Relaxed crystal structures

Al(IO3)F2 (P63), relaxed in r2SCAN:
{"group": "P6_3", "cell": {"a": 6.841, "c": 16.739}, "sites": [["I", "2a", 0, 0, 0.185], ["I", "2b", "1/3", "2/3", 0.8603], ["I", "2b", "1/3", "2/3", 0.2401], ["Al", "6c", 0.1679, 0.3355, 0.0204], ["F", "6c", 0.2485, 0.1241, 1.0085], ["F", "6c", 0.457, 0.914, 0.044], ["O", "6c", 0.1314, 0.2702, 0.1355], ["O", "6c", 0.2045, 0.3994, 0.9137], ["O", "6c", 0.5005, 0.9436, 0.2845]]}

Ca2MgBe6Al3As9 (P63), relaxed in r2SCAN:
{"group": "P6_3", "cell": {"a": 6.691, "c": 20.318}, "sites": [["Ca", "2a", 0, 0, 0], ["Mg", "2b", "1/3", "2/3", -0.0057], ["Ca", "2b", "1/3", "2/3", 0.5], ["As", "6c", 0.3338, 0.9932, 0.0958], ["Al", "6c", 0.3326, 0.3303, 0.1469], ["As", "6c", 0.3323, 0.333, 0.2646], ["Be", "6c", 0.3357, 0.0022, 0.2899], ["Be", "6c", 0.3327, 0.3327, 0.3785], ["As", "6c", 0.3391, 0.0055, 0.4105]]}

Ca2MgBe6Al3P9 (P63), relaxed in r2SCAN:
{"group": "P6_3", "cell": {"a": 6.462, "c": 19.669}, "sites": [["Ca", "2a", 0, 0, 0], ["Mg", "2b", "1/3", "2/3", 0.994], ["Ca", "2b", "1/3", "2/3", 0.5], ["P", "6c", 0.3337, 0.9934, 0.0969], ["Al", "6c", 0.3327, 0.3306, 0.1475], ["P", "6c", 0.3321, 0.3329, 0.2648], ["Be", "6c", 0.3359, 0.0024, 0.2905], ["Be", "6c", 0.3328, 0.3327, 0.3773], ["P", "6c", 0.3391, 0.0055, 0.4094]]}

BaSr2Be6Al3As9 (P63), relaxed in r2SCAN:
{"group": "P6_3", "cell": {"a": 6.842, "c": 21.364}, "sites": [["Sr", "2a", 0, 0, 0], ["Ba", "2b", "1/3", "2/3", 0.0023], ["Sr", "2b", "1/3", "2/3", 0.5], ["As", "6c", 0.333, 0.0054, 0.107], ["Al", "6c", 0.3338, 0.3354, 0.1534], ["As", "6c", 0.3341, 0.3337, 0.2655], ["Be", "6c", 0.3316, 0.9985, 0.288], ["Be", "6c", 0.3336, 0.334, 0.3741], ["As", "6c", 0.3295, 0.9964, 0.4029]]}

BaSr2Be6As6 (P-31m), relaxed in r2SCAN:
{"group": "P-31m", "cell": {"a": 6.872, "c": 7.226}, "sites": [["Ba", "1a", 0, 0, 0], ["Sr", "2c", "1/3", "2/3", 0], ["As", "6k", 0.3367, 0, 0.2957], ["Be", "6k", 0.665, 0, 0.3825]]}

CaMg2Be6Al3N9 (P63), relaxed in r2SCAN:
{"group": "P6_3", "cell": {"a": 5.229, "c": 15.657}, "sites": [["Mg", "2a", 0, 0, 0], ["Ca", "2b", "1/3", "2/3", 0.0032], ["Mg", "2b", "1/3", "2/3", 0.5], ["N", "6c", 0.3332, 0.0056, 0.1041], ["Al", "6c", 0.3336, 0.3328, 0.154], ["N", "6c", 0.3346, 0.3339, 0.2704], ["Be", "6c", 0.3325, 0.9992, 0.2926], ["Be", "6c", 0.3287, 0.3337, 0.3774], ["N", "6c", 0.3239, 0.9907, 0.4114]]}

MgBe2AlP3 (P63), relaxed in r2SCAN:
{"group": "P6_3", "cell": {"a": 6.524, "c": 18.439}, "sites": [["P", "6c", 0.326, -0.0071, 0], ["Be", "6c", 0.3699, 0.3333, 0.0332], ["P", "6c", 0.3423, 0.3333, 0.1609], ["Be", "6c", 0.3055, -0.0288, 0.2012], ["P", "6c", 0.3321, -0.0031, 0.3222], ["Al", "6c", 0.3327, 0.3305, 0.3729], ["Mg", "2a", 0, 0, 0.0882], ["Mg", "2b", "1/3", "2/3", 0.0882], ["Mg", "2b", "1/3", "2/3", 0.7472]]}

LiBeAl2Sb3 (P63), relaxed in r2SCAN:
{"group": "P6_3", "cell": {"a": 7.426, "c": 21.198}, "sites": [["Sb", "6c", 0.3271, 0.9937, 0], ["Be", "6c", 0.3457, 0.3331, 0.0334], ["Sb", "6c", 0.336, 0.3327, 0.1545], ["Al", "6c", 0.3309, -0.0035, 0.2017], ["Sb", "6c", 0.3334, -0.0061, 0.3278], ["Al", "6c", 0.3333, 0.3237, 0.3734], ["Li", "2a", 0, 0, 0.073], ["Li", "2b", "1/3", "2/3", 0.0732], ["Li", "2b", "1/3", "2/3", 0.4515]]}

LiBe2AlP2Se (P63), relaxed in r2SCAN:
{"group": "P6_3", "cell": {"a": 6.533, "c": 18.355}, "sites": [["P", "6c", 0.3333, -0.0083, 0], ["Be", "6c", 0.3337, 0.3191, 0.0346], ["Se", "6c", 0.3345, 0.3322, 0.161], ["Be", "6c", 0.3308, -0.004, 0.204], ["P", "6c", 0.3227, -0.0106, 0.3218], ["Al", "6c", 0.3509, 0.3333, 0.3674], ["Li", "2a", 0, 0, 0.4524], ["Li", "2b", "1/3", "2/3", 0.4524], ["Li", "2b", "1/3", "2/3", 0.0833]]}

Ca2Mg7Al3P9 (P63), relaxed in r2SCAN:
{"group": "P6_3", "cell": {"a": 7.109, "c": 20.256}, "sites": [["Ca", "2a", 0, 0, 0], ["Mg", "2b", "1/3", "2/3", 0.9825], ["Ca", "2b", "1/3", "2/3", 0.5], ["P", "6c", 0.3338, 0.9971, 0.0912], ["Al", "6c", 0.3325, 0.3358, 0.134], ["P", "6c", 0.3299, 0.333, 0.2478], ["Mg", "6c", 0.3375, 0.004, 0.272], ["Mg", "6c", 0.3283, 0.3332, 0.3734], ["P", "6c", 0.34, 0.0067, 0.4157]]}

YSc2Be3Al3Si3C9 (P63), relaxed in r2SCAN:
{"group": "P6_3", "cell": {"a": 5.591, "c": 16.56}, "sites": [["Sc", "2a", 0, 0, 0], ["Y", "2b", "1/3", "2/3", -0.0022], ["Sc", "2b", "1/3", "2/3", 0.5], ["C", "6c", 0.3333, 0.0059, 0.0859], ["Al", "6c", 0.3335, 0.3334, 0.1351], ["C", "6c", 0.3339, 0.3337, 0.2583], ["Si", "6c", 0.3329, 0.9997, 0.2882], ["Be", "6c", 0.3292, 0.3335, 0.3803], ["C", "6c", 0.329, 0.9957, 0.4022]]}

SrCa2Be6Al3P9 (P63), relaxed in r2SCAN:
{"group": "P6_3", "cell": {"a": 6.533, "c": 20.089}, "sites": [["Ca", "2a", 0, 0, 0], ["Sr", "2b", "1/3", "2/3", 0.0028], ["Ca", "2b", "1/3", "2/3", 0.5], ["P", "6c", 0.3332, 0.0049, 0.1032], ["Al", "6c", 0.3336, 0.3353, 0.1517], ["P", "6c", 0.334, 0.3337, 0.2665], ["Be", "6c", 0.332, 0.9989, 0.291], ["Be", "6c", 0.3337, 0.3338, 0.3768], ["P", "6c", 0.3294, 0.9962, 0.4074]]}

MgBe2AlP3 (P63mc), relaxed in r2SCAN:
{"group": "P6_3mc", "cell": {"a": 3.685, "c": 19.097}, "sites": [["Mg", "2a", 0, 0, 0], ["Be", "2b", "1/3", "2/3", 0.1169], ["Be", "2b", "1/3", "2/3", 0.7041], ["Al", "2b", "1/3", "2/3", 0.3528], ["P", "2b", "1/3", "2/3", 0.2321], ["P", "2b", "1/3", "2/3", 0.5825], ["P", "2b", "1/3", "2/3", 0.9066]]}
